Relaxed point defects in IrSiS (P21/c)

Each is one defect in a periodic cell, named by the atoms that it adds and removes. Nearby atoms may have rearranged, and its site needn't be the most stable one. Unless it was free, the lattice is the bulk crystal's, which may come from another functional.

Ir in place of one S atom (Ir25S23Si24, charge +1, atomic moments summing to 1.8 μB), relaxed in r2SCAN+rVV10:
72
Lattice="1.4458 0 11.0417 8.042 -5.8839 -5.5203 8.042 5.8839 -5.5203" pbc="T T T"
Si 14.735 -0.768 -10.021
S 13.294 0.67 -9.024
Ir 13.004 -0.016 -6.663
Si 15.24 0.765 -6.53
S 12.195 2.282 -6.258
Ir 9.619 -2.311 -4.78
S 9.73 3.598 -4.774
Si 6.682 -0.755 -4.496
Si 12.532 -0.758 -4.504
Ir 14.775 0.026 -4.375
Ir 8.938 0.053 -4.38
Ir 6.051 -2.912 -3.896
Ir 11.905 -2.923 -3.927
Ir 6.055 2.97 -3.908
Ir 11.911 2.966 -3.904
Si 8.283 2.213 -3.767
Si 8.245 -3.782 -3.745
S 5.251 0.672 -3.499
S 11.117 0.686 -3.487
S 14.482 -0.665 -2.02
S 8.638 -0.645 -2.011
S 8.637 5.218 -2.016
Si 11.413 -2.171 -1.759
Si 5.585 -2.172 -1.727
Si 5.593 3.726 -1.742
Si 11.439 3.706 -1.737
Ir 7.813 -2.963 -1.595
Ir 7.817 2.93 -1.602
Ir 4.963 -0.026 -1.137
Ir 10.803 -0.02 -1.137
Ir 16.654 -0.027 -1.139
Si 7.193 0.778 -1.015
Si 13.042 0.766 -1.026
S 4.151 2.285 -0.754
S 9.998 -3.602 -0.733
S 9.997 2.279 -0.735
S 13.38 -2.269 0.72
S 7.545 3.61 0.749
S 7.556 -2.277 0.756
Si 4.51 -0.772 1.024
Si 10.347 -0.765 1.031
Ir 0.89 -0.002 1.138
Ir 6.741 0.02 1.14
Ir 12.578 0.032 1.135
Ir 9.726 -2.918 1.631
Ir 9.713 2.967 1.617
Si 6.106 -3.708 1.744
Si 11.971 -3.72 1.706
Si 6.102 2.172 1.719
Si 11.943 2.178 1.736
S 8.905 -5.219 2.024
S 3.078 0.644 2.023
S 8.907 0.663 2.024
S 6.447 -0.664 3.499
S 12.288 -0.651 3.497
Si 9.267 -2.181 3.839
Si 9.237 3.71 3.778
Ir 5.631 -2.966 3.905
Ir 11.501 -2.984 3.866
Ir 5.62 2.919 3.886
Ir 11.474 2.925 3.9
Ir 2.766 -0.03 4.38
Ir 8.606 -0.021 4.387
Si 5 0.766 4.487
Si 10.836 0.785 4.478
S 7.791 -3.605 4.782
S 7.793 2.285 4.776
S 5.335 -2.277 6.256
Si 2.301 -0.766 6.543
Ir 4.541 0.016 6.645
S 4.246 -0.671 9.011
Si 2.806 0.754 10.007

Ir in place of one S atom (Ir25S23Si24, charge +3, atomic moments summing to 1.7 μB), loosely relaxed in r2SCAN+rVV10:
72
Lattice="1.4458 0 11.0417 8.042 -5.8839 -5.5203 8.042 5.8839 -5.5203" pbc="T T T"
Si 14.712 -0.782 -10.034
S 13.286 0.668 -9.02
Ir 13.022 0.003 -6.668
Si 15.26 0.767 -6.537
S 12.211 2.283 -6.259
S 9.753 3.596 -4.79
Si 12.532 -0.775 -4.527
Si 6.666 -0.735 -4.503
Ir 14.779 0.033 -4.378
Ir 8.893 0.119 -4.403
Ir 11.945 -2.979 -3.985
Ir 6.058 -2.902 -3.9
Ir 6.041 2.967 -3.907
Ir 11.916 2.956 -3.903
Si 8.142 -3.922 -3.813
Si 8.283 2.253 -3.795
Ir 9.586 -2.207 -3.648
S 5.239 0.677 -3.486
S 11.103 0.675 -3.494
S 14.466 -0.661 -2.021
S 8.654 -0.606 -1.955
S 8.656 5.208 -2.017
Si 5.585 -2.162 -1.731
Si 11.365 -2.188 -1.728
Si 5.601 3.742 -1.742
Si 11.44 3.701 -1.732
Ir 7.894 -2.915 -1.616
Ir 7.823 2.933 -1.601
Ir 4.959 -0.024 -1.128
Ir 10.805 -0.015 -1.118
Ir 16.654 -0.035 -1.143
Si 7.142 0.826 -0.993
Si 13.046 0.774 -1.012
S 10 -3.627 -0.669
S 4.159 2.283 -0.73
S 10.004 2.281 -0.726
S 7.546 -2.29 0.735
S 7.564 3.62 0.749
S 13.361 -2.276 0.756
Si 4.514 -0.785 1.033
Si 10.35 -0.767 1.059
Ir 0.879 -0.053 1.132
Ir 6.753 0.015 1.14
Ir 12.579 0.033 1.152
Ir 9.715 2.964 1.62
Si 6.1 -3.716 1.748
Ir 9.708 -2.917 1.674
Si 6.156 2.172 1.725
Si 11.949 2.183 1.742
Si 11.928 -3.708 1.778
S 8.894 -5.22 2.043
S 3.084 0.621 2.017
S 8.908 0.66 2.035
S 6.443 -0.661 3.508
S 12.286 -0.66 3.557
Si 9.229 3.707 3.776
Ir 5.638 -2.954 3.912
Si 9.276 -2.167 3.851
Ir 5.582 2.919 3.883
Ir 11.477 2.933 3.905
Ir 11.543 -2.979 3.953
Ir 2.758 -0.035 4.394
Ir 8.606 -0.012 4.395
Si 4.987 0.762 4.502
Si 10.822 0.803 4.476
S 7.801 -3.598 4.792
S 7.753 2.293 4.763
S 5.334 -2.256 6.26
Si 2.296 -0.766 6.559
Ir 4.526 0.032 6.677
S 4.246 -0.672 9.023
Si 2.811 0.752 10.017

Ir in place of one S atom (Ir25S23Si24, charge +5), loosely relaxed in r2SCAN+rVV10:
72
Lattice="1.4458 0 11.0417 8.042 -5.8839 -5.5203 8.042 5.8839 -5.5203" pbc="T T T"
Si 14.72 -0.773 -10.033
S 13.288 0.67 -9.025
Ir 13.01 0.006 -6.664
Si 15.251 0.752 -6.536
S 12.199 2.289 -6.262
S 9.759 3.611 -4.798
Si 12.529 -0.775 -4.524
Si 6.674 -0.726 -4.507
Ir 14.776 0.02 -4.374
Ir 8.915 0.131 -4.437
Ir 11.923 -2.975 -3.992
Ir 6.083 -2.899 -3.896
Ir 6.048 2.969 -3.914
Ir 11.916 2.951 -3.907
Si 8.181 -3.899 -3.799
Si 8.293 2.257 -3.814
Ir 9.605 -2.157 -3.542
S 5.242 0.674 -3.493
S 11.088 0.676 -3.49
S 14.466 -0.659 -2.017
S 8.651 5.208 -2.021
S 8.679 -0.654 -1.931
Si 5.582 -2.167 -1.727
Si 11.355 -2.202 -1.683
Si 5.594 3.749 -1.744
Si 11.425 3.699 -1.729
Ir 7.89 -2.932 -1.581
Ir 7.819 2.928 -1.61
Ir 4.955 -0.025 -1.13
Ir 10.796 -0.015 -1.112
Ir 16.654 -0.026 -1.143
Si 7.114 0.841 -1.004
Si 13.045 0.773 -1.02
S 4.16 2.289 -0.722
S 9.99 2.28 -0.729
S 9.996 -3.649 -0.648
S 13.372 -2.281 0.749
S 7.557 3.611 0.745
S 7.549 -2.308 0.754
Si 4.517 -0.791 1.031
Si 10.357 -0.776 1.073
Ir 0.897 -0.04 1.125
Ir 6.77 0.001 1.127
Ir 12.585 0.035 1.146
Ir 9.715 2.959 1.613
Si 6.1 -3.729 1.747
Ir 9.711 -2.927 1.677
Si 6.156 2.151 1.717
Si 11.957 2.192 1.734
Si 11.937 -3.713 1.777
S 8.893 -5.229 2.042
S 3.088 0.614 2.021
S 8.905 0.651 2.025
S 6.437 -0.661 3.505
S 12.282 -0.653 3.561
Si 9.26 -2.171 3.84
Si 9.22 3.714 3.772
Ir 5.63 -2.952 3.91
Ir 11.554 -2.965 3.947
Ir 5.57 2.923 3.874
Ir 11.476 2.948 3.899
Ir 2.749 -0.039 4.398
Ir 8.603 -0.011 4.388
Si 10.812 0.819 4.444
Si 4.979 0.759 4.489
S 7.794 -3.589 4.791
S 7.742 2.301 4.753
S 5.351 -2.257 6.26
Si 2.3 -0.771 6.563
Ir 4.534 0.029 6.669
S 4.249 -0.663 9.017
Si 2.813 0.762 10.006

Ir in place of one S atom (Ir25S23Si24, charge -1), loosely relaxed in r2SCAN+rVV10:
72
Lattice="1.4458 0 11.0417 8.042 -5.8839 -5.5203 8.042 5.8839 -5.5203" pbc="T T T"
Si 14.735 -0.753 -9.991
S 13.287 0.674 -8.994
Ir 12.996 -0.021 -6.632
Si 15.224 0.777 -6.508
S 12.189 2.28 -6.231
Ir 9.645 -2.283 -4.767
S 9.728 3.624 -4.754
Si 6.693 -0.764 -4.465
Si 12.509 -0.769 -4.476
Ir 14.765 0.028 -4.353
Ir 8.892 0.093 -4.336
Ir 6.02 -2.91 -3.864
Ir 11.918 -2.928 -3.888
Ir 6.049 2.988 -3.877
Ir 11.912 2.97 -3.882
Si 8.281 -3.706 -3.755
Si 8.281 2.231 -3.748
S 5.243 0.674 -3.484
S 11.111 0.686 -3.469
S 14.478 -0.671 -2.002
S 8.632 -0.647 -1.989
S 8.627 5.233 -1.993
Si 11.421 -2.177 -1.753
Si 5.585 -2.175 -1.709
Si 5.582 3.716 -1.711
Si 11.442 3.707 -1.715
Ir 7.795 -2.965 -1.572
Ir 7.81 2.943 -1.578
Ir 4.965 -0.023 -1.118
Ir 10.807 -0.021 -1.118
Ir 16.647 -0.03 -1.116
Si 7.193 0.781 -0.993
Si 13.04 0.76 -1.005
S 10.004 -3.602 -0.725
S 4.147 2.278 -0.735
S 9.998 2.28 -0.716
S 13.381 -2.271 0.734
S 7.552 -2.278 0.786
S 7.544 3.612 0.778
Si 4.507 -0.767 1.045
Si 10.345 -0.773 1.045
Ir 0.879 0.022 1.168
Ir 6.739 0.023 1.164
Ir 12.573 0.028 1.159
Ir 9.719 -2.917 1.643
Ir 9.712 2.97 1.641
Si 11.966 -3.717 1.726
Si 6.095 2.175 1.739
Si 6.101 -3.706 1.764
Si 11.938 2.173 1.761
S 8.901 -5.216 2.042
S 3.074 0.656 2.042
S 8.908 0.661 2.048
S 6.445 -0.67 3.524
S 12.278 -0.658 3.526
Si 9.24 3.705 3.808
Ir 5.628 -2.974 3.927
Ir 11.501 -3.007 3.864
Si 9.3 -2.199 3.871
Ir 5.631 2.915 3.918
Ir 11.474 2.916 3.923
Ir 2.766 -0.031 4.396
Ir 8.609 -0.033 4.409
Si 5 0.766 4.506
Si 10.835 0.773 4.53
S 7.796 -3.611 4.803
S 7.805 2.275 4.799
S 5.326 -2.283 6.274
Si 2.298 -0.764 6.561
Ir 4.534 0.018 6.661
S 4.237 -0.671 9.035
Si 2.799 0.77 10.041

Ir in place of one S atom (Ir25S23Si24, charge -3), loosely relaxed in r2SCAN+rVV10:
72
Lattice="1.4458 0 11.0417 8.042 -5.8839 -5.5203 8.042 5.8839 -5.5203" pbc="T T T"
Si 14.739 -0.746 -10.003
S 13.278 0.674 -9
Ir 12.997 -0.017 -6.636
Si 15.218 0.784 -6.506
S 12.184 2.28 -6.234
Ir 9.604 -2.308 -4.828
S 9.719 3.634 -4.741
Si 6.698 -0.778 -4.464
Si 12.482 -0.772 -4.491
Ir 14.756 0.038 -4.357
Ir 8.877 0.107 -4.33
Ir 11.97 -2.919 -3.91
Ir 6.043 3 -3.871
Ir 11.896 2.991 -3.883
Si 8.253 -3.678 -3.78
Ir 5.979 -2.909 -3.845
Si 8.279 2.232 -3.743
S 5.237 0.675 -3.494
S 11.098 0.694 -3.474
S 14.464 -0.673 -1.999
S 8.622 -0.647 -1.994
S 8.624 5.241 -1.989
Si 11.426 -2.179 -1.785
Si 5.579 -2.17 -1.703
Si 5.582 3.718 -1.708
Si 11.443 3.711 -1.718
Ir 7.783 -2.96 -1.563
Ir 7.804 2.947 -1.572
Ir 4.958 -0.021 -1.113
Ir 10.802 -0.026 -1.12
Ir 16.647 -0.034 -1.137
Si 7.187 0.78 -0.987
Si 13.032 0.753 -1.012
S 9.999 -3.593 -0.731
S 4.155 2.284 -0.725
S 9.999 2.28 -0.72
S 13.386 -2.268 0.732
S 7.542 -2.284 0.807
S 7.548 3.615 0.788
Si 10.347 -0.782 1.05
Si 4.51 -0.751 1.052
Ir 0.87 0.03 1.181
Ir 6.754 0.033 1.171
Ir 12.571 0.026 1.151
Ir 9.715 2.971 1.634
Si 11.961 -3.724 1.691
Ir 9.723 -2.909 1.655
Si 6.092 -3.697 1.771
Si 6.102 2.178 1.758
Si 11.935 2.168 1.757
S 8.897 -5.215 2.036
S 3.075 0.684 2.037
S 8.915 0.656 2.057
S 6.453 -0.682 3.535
S 12.288 -0.675 3.525
Ir 11.573 -3.057 3.815
Si 9.25 3.705 3.804
Ir 5.615 -2.981 3.939
Ir 5.655 2.906 3.943
Ir 11.485 2.901 3.917
Si 9.384 -2.216 4.008
Ir 2.761 -0.031 4.393
Ir 8.619 -0.03 4.414
Si 5.003 0.763 4.496
Si 10.84 0.76 4.537
S 7.801 -3.616 4.809
S 7.816 2.282 4.789
S 5.316 -2.292 6.264
Si 2.295 -0.76 6.557
Ir 4.533 0.012 6.644
S 4.237 -0.686 9.039
Si 2.809 0.758 10.045

Ir in place of one S atom (Ir25S23Si24, charge +2, atomic moments summing to 1 μB), loosely relaxed in r2SCAN+rVV10:
72
Lattice="1.4458 0 11.0417 8.042 -5.8839 -5.5203 8.042 5.8839 -5.5203" pbc="T T T"
Si 14.738 -0.771 -10.02
S 13.296 0.667 -9.028
Ir 13.003 -0.017 -6.666
Si 15.241 0.761 -6.538
S 12.2 2.282 -6.261
Ir 9.621 -2.311 -4.777
S 9.731 3.597 -4.772
Si 6.685 -0.758 -4.491
Si 12.536 -0.756 -4.505
Ir 8.952 0.045 -4.38
Ir 14.777 0.031 -4.376
Ir 6.054 -2.914 -3.899
Ir 11.908 -2.921 -3.927
Ir 6.06 2.969 -3.911
Ir 11.906 2.965 -3.905
Si 8.246 -3.787 -3.752
Si 8.288 2.21 -3.772
S 5.256 0.67 -3.501
S 11.118 0.684 -3.487
S 14.482 -0.657 -2.018
S 8.635 -0.644 -2.01
S 8.637 5.216 -2.019
Si 11.402 -2.174 -1.759
Si 5.583 -2.171 -1.727
Si 5.587 3.727 -1.743
Si 11.428 3.701 -1.739
Ir 7.815 -2.962 -1.595
Ir 7.815 2.927 -1.601
Ir 4.958 -0.028 -1.138
Ir 10.796 -0.022 -1.137
Ir 16.656 -0.027 -1.14
Si 7.189 0.774 -1.019
Si 13.038 0.767 -1.026
S 4.149 2.287 -0.751
S 9.993 -3.604 -0.727
S 9.991 2.276 -0.733
S 13.382 -2.27 0.722
S 7.545 3.614 0.746
S 7.558 -2.277 0.753
Si 4.509 -0.77 1.024
Si 10.347 -0.761 1.034
Ir 0.892 -0.004 1.137
Ir 6.744 0.022 1.14
Ir 12.579 0.033 1.136
Ir 9.728 -2.921 1.628
Ir 9.711 2.966 1.616
Si 6.109 -3.704 1.742
Si 11.973 -3.722 1.708
Si 6.107 2.172 1.719
Si 11.946 2.18 1.741
S 8.904 -5.221 2.024
S 3.078 0.641 2.024
S 8.906 0.661 2.027
S 6.45 -0.659 3.502
S 12.288 -0.651 3.499
Si 9.262 -2.182 3.836
Si 9.235 3.711 3.776
Ir 5.628 -2.961 3.907
Ir 11.499 -2.977 3.869
Ir 5.618 2.921 3.89
Ir 11.475 2.929 3.907
Ir 2.761 -0.034 4.38
Ir 8.61 -0.023 4.392
Si 4.996 0.766 4.488
Si 10.839 0.79 4.477
S 7.785 -3.598 4.779
S 7.79 2.291 4.775
S 5.337 -2.278 6.26
Si 2.301 -0.763 6.544
Ir 4.544 0.017 6.647
S 4.245 -0.669 9.014
Si 2.807 0.758 10.005

Ir in place of one S atom (Ir25S23Si24, charge +4, atomic moments summing to 0.9 μB), loosely relaxed in r2SCAN+rVV10:
72
Lattice="1.4458 0 11.0417 8.042 -5.8839 -5.5203 8.042 5.8839 -5.5203" pbc="T T T"
Si 14.717 -0.774 -10.032
S 13.287 0.672 -9.02
Ir 13.015 0.002 -6.663
Si 15.256 0.75 -6.535
S 12.198 2.288 -6.26
S 9.756 3.612 -4.8
Si 12.532 -0.777 -4.522
Si 6.67 -0.725 -4.511
Ir 14.776 0.021 -4.374
Ir 8.908 0.136 -4.439
Ir 11.948 -2.973 -3.968
Ir 6.07 -2.896 -3.897
Ir 6.045 2.97 -3.912
Ir 11.916 2.954 -3.905
Si 8.162 -3.906 -3.791
Si 8.289 2.257 -3.811
Ir 9.59 -2.165 -3.569
S 5.241 0.679 -3.49
S 11.085 0.676 -3.494
S 14.468 -0.66 -2.018
S 8.658 5.203 -2.019
S 8.685 -0.674 -1.919
Si 5.58 -2.164 -1.728
Si 11.36 -2.196 -1.699
Si 5.596 3.744 -1.744
Si 11.434 3.701 -1.727
Ir 7.886 -2.933 -1.585
Ir 7.823 2.93 -1.612
Ir 4.957 -0.025 -1.13
Ir 10.801 -0.018 -1.111
Ir 16.653 -0.028 -1.14
Si 7.122 0.841 -1.011
Si 13.048 0.773 -1.015
S 10.002 -3.647 -0.656
S 4.145 2.295 -0.719
S 10 2.277 -0.73
S 13.368 -2.277 0.749
S 7.562 3.613 0.743
S 7.543 -2.31 0.751
Si 4.515 -0.787 1.031
Si 10.356 -0.776 1.07
Ir 0.893 -0.038 1.13
Ir 6.768 0.005 1.122
Ir 12.582 0.036 1.149
Ir 9.719 2.961 1.614
Si 6.094 -3.732 1.749
Ir 9.707 -2.925 1.672
Si 6.163 2.157 1.716
Si 11.957 2.189 1.737
Si 11.932 -3.709 1.773
S 8.893 -5.226 2.043
S 3.091 0.62 2.024
S 8.905 0.652 2.022
S 6.436 -0.66 3.498
S 12.282 -0.654 3.559
Si 9.266 -2.168 3.842
Si 9.22 3.714 3.772
Ir 5.634 -2.952 3.91
Ir 11.542 -2.971 3.943
Ir 5.579 2.921 3.878
Ir 11.473 2.947 3.898
Ir 2.755 -0.037 4.398
Ir 8.595 -0.011 4.384
Si 10.807 0.816 4.445
Si 4.985 0.761 4.495
S 7.799 -3.595 4.793
S 7.748 2.297 4.757
S 5.344 -2.253 6.258
Si 2.299 -0.769 6.561
Ir 4.532 0.033 6.672
S 4.247 -0.664 9.017
Si 2.811 0.76 10.011

Ir in place of one S atom (Ir25S23Si24, charge -2, atomic moments summing to 0.8 μB), loosely relaxed in r2SCAN+rVV10:
72
Lattice="1.4458 0 11.0417 8.042 -5.8839 -5.5203 8.042 5.8839 -5.5203" pbc="T T T"
Si 14.737 -0.749 -9.996
S 13.283 0.675 -8.996
Ir 12.996 -0.02 -6.637
Si 15.221 0.781 -6.506
S 12.187 2.279 -6.231
Ir 9.618 -2.293 -4.8
S 9.724 3.631 -4.747
Si 6.695 -0.771 -4.463
Si 12.496 -0.772 -4.485
Ir 14.761 0.033 -4.353
Ir 8.884 0.103 -4.332
Ir 5.997 -2.909 -3.855
Ir 11.937 -2.925 -3.905
Ir 6.047 2.995 -3.875
Ir 11.903 2.979 -3.881
Si 8.266 -3.689 -3.767
Si 8.281 2.234 -3.744
S 5.241 0.675 -3.487
S 11.104 0.689 -3.474
S 14.472 -0.672 -2
S 8.625 -0.645 -1.991
S 8.625 5.239 -1.991
Si 11.425 -2.18 -1.773
Si 5.582 -2.173 -1.706
Si 5.583 3.716 -1.71
Si 11.443 3.708 -1.716
Ir 7.789 -2.962 -1.565
Ir 7.809 2.946 -1.572
Ir 4.962 -0.022 -1.115
Ir 10.804 -0.025 -1.122
Ir 16.65 -0.032 -1.125
Si 7.19 0.783 -0.988
Si 13.035 0.755 -1.008
S 10.002 -3.598 -0.728
S 4.148 2.281 -0.732
S 10 2.279 -0.717
S 13.384 -2.267 0.735
S 7.547 -2.278 0.797
S 7.544 3.614 0.784
Si 4.506 -0.76 1.049
Si 10.346 -0.777 1.046
Ir 0.875 0.028 1.174
Ir 6.741 0.029 1.169
Ir 12.572 0.029 1.158
Ir 9.721 -2.913 1.648
Ir 9.713 2.971 1.638
Si 11.964 -3.72 1.703
Si 6.097 -3.701 1.766
Si 6.094 2.18 1.752
Si 11.935 2.171 1.759
S 8.901 -5.215 2.04
S 3.073 0.671 2.038
S 8.91 0.658 2.052
S 6.448 -0.676 3.529
S 12.283 -0.669 3.525
Ir 11.544 -3.037 3.831
Si 9.245 3.704 3.807
Ir 5.623 -2.979 3.93
Si 9.35 -2.211 3.946
Ir 5.646 2.911 3.936
Ir 11.481 2.907 3.921
Ir 2.765 -0.032 4.393
Ir 8.614 -0.033 4.413
Si 5.002 0.765 4.503
Si 10.836 0.766 4.533
S 7.798 -3.615 4.805
S 7.813 2.278 4.794
S 5.32 -2.289 6.266
Si 2.297 -0.761 6.558
Ir 4.534 0.013 6.654
S 4.239 -0.682 9.035
Si 2.807 0.764 10.04

Si in place of one Ir atom (Ir23S24Si25, charge +1), loosely relaxed in r2SCAN+rVV10:
72
Lattice="1.4458 0 11.0417 8.042 -5.8839 -5.5203 8.042 5.8839 -5.5203" pbc="T T T"
Si 14.66 -0.784 -10.06
S 13.309 0.663 -9.007
Ir 13.009 -0.037 -6.652
Si 15.245 0.751 -6.534
S 12.2 2.274 -6.252
S 9.734 -2.265 -4.785
S 9.731 3.618 -4.77
Si 6.694 -0.763 -4.492
Si 12.54 -0.776 -4.489
Ir 8.929 0.038 -4.371
Ir 14.768 0.022 -4.368
Ir 6.073 -2.924 -3.898
Ir 11.916 -2.93 -3.899
Ir 6.064 2.961 -3.9
Ir 11.906 2.967 -3.895
Si 8.31 -3.615 -3.772
Si 8.289 2.177 -3.765
S 5.246 0.663 -3.497
S 11.101 0.659 -3.491
S 8.639 -0.671 -2.01
S 14.467 -0.671 -2.021
S 8.657 5.193 -1.955
Si 5.602 -2.177 -1.728
Si 11.447 -2.183 -1.732
Si 5.595 3.696 -1.726
Si 11.44 3.689 -1.716
Ir 7.842 -2.98 -1.605
Ir 7.829 2.912 -1.602
Ir 4.969 -0.033 -1.13
Ir 10.81 -0.037 -1.132
Ir 16.643 -0.045 -1.145
Si 7.201 0.759 -1.011
Si 13.034 0.764 -1.012
S 10.004 -3.618 -0.729
S 4.153 2.27 -0.734
S 10.001 2.261 -0.726
S 13.375 -2.281 0.743
S 7.533 -2.281 0.75
S 7.538 3.599 0.756
Si 4.521 -0.776 1.037
Si 10.341 -0.774 1.03
Ir 6.744 0.022 1.147
Si 0.943 0.076 1.096
Ir 12.574 0.022 1.152
Ir 9.707 -2.926 1.622
Ir 9.71 2.951 1.628
Si 6.093 -3.714 1.745
Si 11.937 -3.714 1.734
Si 6.105 2.17 1.749
Si 11.94 2.168 1.751
S 8.899 -5.226 2.023
S 8.906 0.655 2.031
S 3.128 0.634 2.075
S 6.445 -0.674 3.506
S 12.285 -0.672 3.508
Si 9.239 -2.179 3.784
Si 9.226 3.688 3.781
Ir 5.628 -2.974 3.912
Ir 11.469 -2.967 3.901
Ir 5.635 2.914 3.912
Ir 11.47 2.925 3.92
Ir 2.758 -0.046 4.393
Ir 8.61 -0.034 4.389
Si 4.997 0.76 4.485
Si 10.841 0.766 4.506
S 7.807 -3.618 4.787
S 7.799 2.263 4.787
S 5.341 -2.278 6.273
Si 2.293 -0.783 6.548
Ir 4.531 0.021 6.653
S 4.248 -0.669 9.012
Si 2.811 0.746 9.939

Si in place of one Ir atom (Ir23S24Si25, charge +3), relaxed in r2SCAN+rVV10:
72
Lattice="1.4458 0 11.0417 8.042 -5.8839 -5.5203 8.042 5.8839 -5.5203" pbc="T T T"
S 13.302 0.673 -8.987
Ir 13.002 -0.039 -6.652
Si 15.211 0.792 -6.525
S 12.195 2.276 -6.251
S 9.749 -2.256 -4.783
S 9.752 3.642 -4.752
Si 6.702 -0.766 -4.498
Si 12.534 -0.769 -4.488
Ir 8.939 0.04 -4.375
Ir 14.771 0.013 -4.373
Ir 6.094 -2.933 -3.902
Ir 11.91 -2.921 -3.903
Ir 6.059 2.948 -3.892
Ir 11.915 2.962 -3.897
Si 8.336 -3.578 -3.753
Si 8.292 2.172 -3.766
S 5.245 0.656 -3.501
S 11.105 0.661 -3.485
S 8.647 -0.664 -2.008
S 14.465 -0.674 -2.027
S 8.619 5.184 -1.993
Si 5.606 -2.176 -1.727
Si 11.443 -2.178 -1.732
Si 5.589 3.692 -1.718
Si 11.447 3.687 -1.712
Ir 7.846 -2.964 -1.593
Ir 7.828 2.913 -1.616
Ir 4.976 -0.026 -1.137
Ir 10.81 -0.032 -1.13
Ir 16.626 -0.044 -1.139
Si 7.213 0.756 -1.008
Si 13.034 0.77 -1.018
S 10.007 -3.612 -0.727
S 4.159 2.266 -0.733
S 10 2.263 -0.728
S 13.368 -2.287 0.73
S 7.539 3.6 0.746
S 7.543 -2.278 0.758
Si 15.914 -0.812 0.923
Si 4.561 -0.812 1.013
Si 10.333 -0.765 1.031
Ir 6.752 0.022 1.147
Ir 12.574 0.014 1.152
Si 1.059 0.042 1.396
Ir 9.709 -2.921 1.626
Ir 9.712 2.955 1.625
Si 11.938 -3.708 1.722
Si 6.109 2.17 1.741
Si 6.099 -3.718 1.751
Si 11.936 2.163 1.753
S 8.908 -5.224 2.016
S 3.147 0.641 2.026
S 8.908 0.666 2.037
S 6.446 -0.675 3.509
S 12.283 -0.679 3.503
Si 9.233 -2.168 3.783
Si 9.221 3.68 3.783
Ir 5.633 -2.973 3.917
Ir 11.466 -2.989 3.907
Ir 5.63 2.907 3.904
Ir 11.472 2.925 3.922
Ir 2.761 -0.038 4.382
Ir 8.612 -0.028 4.389
Si 5.01 0.752 4.496
Si 10.844 0.766 4.501
S 7.804 -3.614 4.792
S 7.795 2.256 4.787
S 5.351 -2.282 6.288
Si 2.307 -0.794 6.539
Ir 4.537 0.024 6.653
S 4.254 -0.682 9.046
Si 2.727 0.756 9.733

Si in place of one Ir atom (Ir23S24Si25, charge -1), relaxed in r2SCAN+rVV10:
72
Lattice="1.4458 0 11.0417 8.042 -5.8839 -5.5203 8.042 5.8839 -5.5203" pbc="T T T"
Si 14.852 -0.743 -10.144
S 13.34 0.63 -9.059
Ir 13.006 -0.038 -6.692
Si 15.231 0.777 -6.559
S 12.195 2.263 -6.275
S 9.726 -2.26 -4.778
S 9.747 3.534 -4.76
Si 6.688 -0.769 -4.499
Si 12.527 -0.776 -4.519
Ir 8.918 0.028 -4.378
Ir 14.74 0.03 -4.417
Ir 6.074 -2.927 -3.907
Ir 11.906 -2.927 -3.909
Ir 6.095 2.978 -3.943
Ir 11.908 2.955 -3.9
Si 8.301 2.176 -3.787
Si 8.323 -3.594 -3.722
S 11.096 0.65 -3.502
S 5.252 0.671 -3.498
S 14.358 -0.668 -2.074
S 8.613 -0.651 -2.011
S 8.701 5.231 -1.928
Si 5.596 3.702 -1.773
Si 5.577 -2.173 -1.741
Si 11.432 -2.179 -1.735
Si 11.446 3.693 -1.724
Ir 7.799 -2.934 -1.582
Ir 7.826 2.923 -1.617
Ir 16.55 -0.019 -1.318
Ir 4.948 -0.029 -1.131
Ir 10.78 -0.036 -1.134
Si 7.177 0.78 -1.02
Si 13.014 0.755 -1.035
S 4.14 2.271 -0.75
S 10.008 -3.608 -0.732
S 9.994 2.27 -0.743
S 13.386 -2.278 0.746
S 7.528 3.607 0.743
S 7.536 -2.27 0.766
Si 4.5 -0.778 1.03
Si 10.346 -0.768 1.032
Ir 6.732 0.033 1.145
Ir 12.575 0.026 1.135
Si 0.932 0.12 1.284
Ir 9.707 -2.916 1.612
Ir 9.715 2.953 1.61
Si 6.092 -3.711 1.736
Si 6.093 2.181 1.741
Si 11.94 2.168 1.744
Si 11.934 -3.715 1.758
S 8.874 -5.206 1.93
S 8.903 0.664 2.022
S 3.127 0.641 2.095
S 6.443 -0.673 3.504
S 12.273 -0.684 3.495
Si 9.227 -2.192 3.784
Si 9.222 3.737 3.753
Ir 5.623 -2.976 3.904
Ir 11.438 -2.995 3.927
Ir 5.613 2.917 3.907
Ir 11.457 2.907 3.907
Ir 2.799 -0.041 4.414
Ir 8.602 -0.038 4.381
Si 5.015 0.762 4.509
Si 10.834 0.757 4.497
S 7.788 -3.636 4.755
S 7.802 2.281 4.76
S 5.335 -2.282 6.269
Si 2.291 -0.773 6.552
Ir 4.53 0.022 6.678
S 4.207 -0.65 9.052
Si 2.689 0.697 10.08
